Relaxed structures: La2Rh3Zn

One point defect at a time was put into La2Rh3Zn: Rh vacancy; Zn-on-Rh antisite. The perfect cell has 24 atoms. Its lattice was held, and the atoms relaxed.

La2Rh3Zn (R-3m), relaxed in optPBE-vdW (VASP):
{"group": "R-3m", "cell": {"a": 5.77, "c": 12.161}, "sites": [["La", "6c", 0, 0, 0.3666], ["Rh", "9d", 0, 0.5, 0.5], ["Zn", "3a", 0, 0, 0]]}

A neutral Rh vacancy in La2Rh3Zn (R-3m), 24-atom cell, relaxed in r2SCAN (our DFT code):
{"group": "C2/m", "cell": {"a": 10.361, "b": 11.471, "c": 7.729, "beta": 98.71}, "sites": [["La", "4i", 0.0968, 0.5, 0.3408], ["La", "4i", 0.1223, 0, 0.3826], ["La", "8j", 0.1352, 0.2422, 0.1343], ["Rh", "2a", 0, 0, 0], ["Rh", "4f", 0.25, 0.25, 0.5], ["Rh", "8j", 0.1272, 0.3745, 0.744], ["Rh", "8j", 0.129, 0.1236, 0.7542], ["Zn", "4h", 0, 0.2464, 0.5], ["Zn", "4i", 0.2454, 0.5, 0.9925]]}

A neutral Rh vacancy in La2Rh3Zn (R-3m), 24-atom cell, relaxed in PBEsol (our DFT code):
{"group": "C2/m", "cell": {"a": 10.301, "b": 11.265, "c": 7.633, "beta": 97.6}, "sites": [["La", "4i", 0.1035, 0.5, 0.3496], ["La", "4i", 0.122, 0, 0.3809], ["La", "8j", 0.1326, 0.2434, 0.1313], ["Rh", "2a", 0, 0, 0], ["Rh", "4f", 0.25, 0.25, 0.5], ["Rh", "8j", 0.1269, 0.3751, 0.744], ["Rh", "8j", 0.1293, 0.1242, 0.7545], ["Zn", "4h", 0, 0.2465, 0.5], ["Zn", "4i", 0.2448, 0.5, 0.9933]]}

A neutral Rh vacancy in La2Rh3Zn (R-3m), 24-atom cell, relaxed in optPBE-vdW (VASP):
{"group": "C2/m", "cell": {"a": 10.494, "b": 11.54, "c": 7.799, "beta": 98.1}, "sites": [["La", "4i", 0.1016, 0.5, 0.347], ["La", "4i", 0.1224, 0, 0.3809], ["La", "8j", 0.1339, 0.2426, 0.1327], ["Rh", "2a", 0, 0, 0], ["Rh", "4f", 0.25, 0.25, 0.5], ["Rh", "8j", 0.1268, 0.3744, 0.7448], ["Rh", "8j", 0.129, 0.1235, 0.7541], ["Zn", "4h", 0, 0.2464, 0.5], ["Zn", "4i", 0.2435, 0.5, 0.9937]]}

A neutral Rh vacancy in La2Rh3Zn (R-3m), 24-atom cell, relaxed in r2SCAN+SOC (our DFT code):
{"group": "C2/m", "cell": {"a": 10.368, "b": 11.461, "c": 7.728, "beta": 98.57}, "sites": [["La", "4i", 0.0971, 0.5, 0.341], ["La", "4i", 0.1224, 0, 0.3828], ["La", "8j", 0.1351, 0.2423, 0.1341], ["Rh", "2a", 0, 0, 0], ["Rh", "4f", 0.25, 0.25, 0.5], ["Rh", "8j", 0.1272, 0.3745, 0.744], ["Rh", "8j", 0.1289, 0.1237, 0.7543], ["Zn", "4h", 0, 0.2465, 0.5], ["Zn", "4i", 0.2456, 0.5, 0.9924]]}

A neutral Zn-on-Rh antisite in La2Rh3Zn (R-3m), 24-atom cell, relaxed in r2SCAN (our DFT code):
{"group": "C2/m", "cell": {"a": 10.361, "b": 11.471, "c": 7.729, "beta": 98.71}, "sites": [["La", "4i", 0.1022, 0, 0.353], ["La", "4i", 0.128, 0.5, 0.3965], ["La", "8j", 0.136, 0.2503, 0.1378], ["Rh", "2a", 0, 0, 0], ["Rh", "4f", 0.25, 0.25, 0.5], ["Rh", "8j", 0.1139, 0.3753, 0.7546], ["Rh", "8j", 0.1306, 0.1259, 0.752], ["Zn", "2b", 0, 0.5, 0], ["Zn", "4h", 0, 0.2467, 0.5], ["Zn", "4i", 0.2491, 0.5, 0.9978]]}

A neutral Zn-on-Rh antisite in La2Rh3Zn (R-3m), 24-atom cell, relaxed in PBEsol (our DFT code):
{"group": "C2/m", "cell": {"a": 10.301, "b": 11.265, "c": 7.633, "beta": 97.6}, "sites": [["La", "4i", 0.108, 0, 0.3589], ["La", "4i", 0.128, 0.5, 0.3944], ["La", "8j", 0.1333, 0.2491, 0.1348], ["Rh", "2a", 0, 0, 0], ["Rh", "4f", 0.25, 0.25, 0.5], ["Rh", "8j", 0.116, 0.3749, 0.7544], ["Rh", "8j", 0.1294, 0.1254, 0.7516], ["Zn", "2b", 0, 0.5, 0], ["Zn", "4h", 0, 0.247, 0.5], ["Zn", "4i", 0.249, 0.5, 0.9986]]}

A neutral Zn-on-Rh antisite in La2Rh3Zn (R-3m), 24-atom cell, relaxed in optPBE-vdW (VASP):
{"group": "C2/m", "cell": {"a": 10.494, "b": 11.54, "c": 7.799, "beta": 98.1}, "sites": [["La", "4i", 0.1054, 0, 0.3564], ["La", "4i", 0.1281, 0.5, 0.3944], ["La", "8j", 0.1347, 0.2498, 0.1361], ["Rh", "2a", 0, 0, 0], ["Rh", "4f", 0.25, 0.25, 0.5], ["Rh", "8j", 0.1145, 0.3751, 0.7548], ["Rh", "8j", 0.1299, 0.1257, 0.7515], ["Zn", "2b", 0, 0.5, 0], ["Zn", "4h", 0, 0.2469, 0.5], ["Zn", "4i", 0.25, 0, 0.0022]]}

A neutral Zn-on-Rh antisite in La2Rh3Zn (R-3m), 24-atom cell, relaxed in r2SCAN+SOC (our DFT code):
{"group": "C2/m", "cell": {"a": 10.368, "b": 11.461, "c": 7.728, "beta": 98.57}, "sites": [["La", "4i", 0.1026, 0, 0.3534], ["La", "4i", 0.1281, 0.5, 0.3964], ["La", "8j", 0.1359, 0.2503, 0.1376], ["Rh", "2a", 0, 0, 0], ["Rh", "4f", 0.25, 0.25, 0.5], ["Rh", "8j", 0.1138, 0.3753, 0.7548], ["Rh", "8j", 0.1304, 0.1259, 0.752], ["Zn", "2b", 0, 0.5, 0], ["Zn", "4h", 0, 0.2467, 0.5], ["Zn", "4i", 0.2493, 0.5, 0.9979]]}
